Relaxed surfaces of Mg3SeS2 (Cc)

Miller indices refer to the conventional cell with roughly a = 7.1 Å, b = 12.3 Å, c = 7.1 Å, beta = 109.4°. A slab's termination, or an adsorbate's site, needn't be the most stable one. Unless it was free, the lattice is the bulk crystal's, which may come from another functional.

A (010) slab with H added as an adsorbate (1 H, 12 Mg, 8 S and 4 Se atoms, net moment 1 μB), relaxed in RPBE with the first 16 atoms held:
25
Lattice="7.1648 0 0 -2.382 6.7627 0 0 0 24.6873" pbc="T T F"
Se -0.022 2.639 5.757
S 2.409 5.982 5.86
Mg 6.918 0.195 6.344
Mg 2.203 3.657 6.385
Mg 3.593 0.073 7.822
S 3.651 2.57 8.037
Mg -1.15 3.434 7.956
S -1.124 5.95 7.989
Mg 0.115 0.075 10.032
S 0.067 2.574 10.016
Se 2.446 5.952 9.993
Mg 2.459 3.335 10.114
Mg -1.123 3.335 12.074
Mg 3.697 0.075 12.155
S 3.65 2.574 12.171
Se -1.137 5.952 12.194
S -0.05 2.51 14.171
Mg 2.336 3.306 14.205
S 2.475 5.81 14.193
Mg 0.02 0.002 14.39
H 2.76 1.391 14.589
Mg 5.687 3.573 15.816
Mg 0.875 6.751 15.784
S -1.26 5.861 16.407
Se 3.484 2.492 16.534

A (010) slab with H added as an adsorbate (1 H, 12 Mg, 8 S and 4 Se atoms, net moment 0.9 μB), relaxed in RPBE with the first 16 atoms held:
25
Lattice="7.1648 0 0 -2.382 6.7627 0 0 0 24.6873" pbc="T T F"
Se -0.022 2.639 5.757
S 2.409 5.982 5.86
Mg 6.918 0.195 6.344
Mg 2.203 3.657 6.385
Mg 3.593 0.073 7.822
S 3.651 2.57 8.037
Mg -1.15 3.434 7.956
S -1.124 5.95 7.989
Mg 0.115 0.075 10.032
S 0.067 2.574 10.016
Se 2.446 5.952 9.993
Mg 2.459 3.335 10.114
Mg -1.123 3.335 12.074
Mg 3.697 0.075 12.155
S 3.65 2.574 12.171
Se -1.137 5.952 12.194
S 0.072 2.544 14.123
Mg 2.423 3.439 14.203
S 2.485 5.955 14.171
Mg 0.025 0.064 14.343
Mg 3.894 0.316 16.14
Mg 5.864 3.075 16.116
S -0.786 5.709 16.178
Se 3.359 2.778 16.514
H -1.459 6.175 17.26

A (010) slab with H added as an adsorbate (1 H, 12 Mg, 8 S and 4 Se atoms, net moment 1 μB), relaxed in RPBE with the first 16 atoms held:
25
Lattice="7.1648 0 0 -2.382 6.7627 0 0 0 24.6873" pbc="T T F"
Se -0.022 2.639 5.757
S 2.409 5.982 5.86
Mg 6.918 0.195 6.344
Mg 2.203 3.657 6.385
Mg 3.593 0.073 7.822
S 3.651 2.57 8.037
Mg -1.15 3.434 7.956
S -1.124 5.95 7.989
Mg 0.115 0.075 10.032
S 0.067 2.574 10.016
Se 2.446 5.952 9.993
Mg 2.459 3.335 10.114
Mg -1.123 3.335 12.074
Mg 3.697 0.075 12.155
S 3.65 2.574 12.171
Se -1.137 5.952 12.194
S 0.083 2.583 14.141
Mg 2.43 3.439 14.182
S 2.452 5.934 14.19
Mg 0.007 0.078 14.337
Mg -0.818 3.788 16.13
Se 3.972 2.344 16.206
Mg 1.018 6.389 16.169
S -1.367 6.124 16.42
H 3.15 2.941 17.291

A (010) slab with H added as an adsorbate (1 H, 12 Mg, 8 S and 4 Se atoms, net moment 1 μB), relaxed in RPBE with the first 16 atoms held:
25
Lattice="7.1648 0 0 -2.382 6.7627 0 0 0 24.6873" pbc="T T F"
Se -0.022 2.639 5.757
S 2.409 5.982 5.86
Mg 6.918 0.195 6.344
Mg 2.203 3.657 6.385
Mg 3.593 0.073 7.822
S 3.651 2.57 8.037
Mg -1.15 3.434 7.956
S -1.124 5.95 7.989
Mg 0.115 0.075 10.032
S 0.067 2.574 10.016
Se 2.446 5.952 9.993
Mg 2.459 3.335 10.114
Mg -1.123 3.335 12.074
Mg 3.697 0.075 12.155
S 3.65 2.574 12.171
Se -1.137 5.952 12.194
S 0.086 2.592 14.147
Mg 2.429 3.441 14.194
S 2.452 5.928 14.19
Mg 0.017 0.076 14.332
H 4.722 1.782 15.141
Mg -0.822 3.808 16.151
Mg 1.002 6.373 16.189
Se 3.931 2.373 16.254
S -1.384 6.136 16.431

A (010) slab with H added as an adsorbate (1 H, 12 Mg, 8 S and 4 Se atoms, net moment 1 μB), relaxed in RPBE with the first 16 atoms held:
25
Lattice="7.1648 0 0 -2.382 6.7627 0 0 0 24.6873" pbc="T T F"
Se -0.022 2.639 5.757
S 2.409 5.982 5.86
Mg 6.918 0.195 6.344
Mg 2.203 3.657 6.385
Mg 3.593 0.073 7.822
S 3.651 2.57 8.037
Mg -1.15 3.434 7.956
S -1.124 5.95 7.989
Mg 0.115 0.075 10.032
S 0.067 2.574 10.016
Se 2.446 5.952 9.993
Mg 2.459 3.335 10.114
Mg -1.123 3.335 12.074
Mg 3.697 0.075 12.155
S 3.65 2.574 12.171
Se -1.137 5.952 12.194
S 0.159 2.478 14.156
Mg 2.606 3 14.389
Mg 0.369 0.014 14.499
S 3.022 5.47 14.96
Mg 3.498 0.038 15.684
Mg -1.204 3.496 15.916
H 3.517 5.053 16.171
S -0.905 5.809 16.454
Se 3.817 2.348 16.609

A (010) slab (12 Mg, 8 S and 4 Se atoms), relaxed in RPBE with the first 16 atoms held:
24
Lattice="7.1648 0 0 -2.382 6.7627 0 0 0 24.6873" pbc="T T F"
Se -0.022 2.639 5.757
S 2.409 5.982 5.86
Mg 6.918 0.195 6.344
Mg 2.203 3.657 6.385
Mg 3.593 0.073 7.822
S 3.651 2.57 8.037
Mg -1.15 3.434 7.956
S -1.124 5.95 7.989
Mg 0.115 0.075 10.032
S 0.067 2.574 10.016
Se 2.446 5.952 9.993
Mg 2.459 3.335 10.114
Mg -1.123 3.335 12.074
Mg 3.697 0.075 12.155
S 3.65 2.574 12.171
Se -1.137 5.952 12.194
S 0.071 2.568 14.154
Mg 2.437 3.429 14.234
S 2.461 5.946 14.201
Mg 0.015 0.069 14.369
Mg 3.343 0.191 15.845
Mg 5.789 3.651 15.804
S -1.166 5.975 16.333
Se 3.566 2.633 16.43
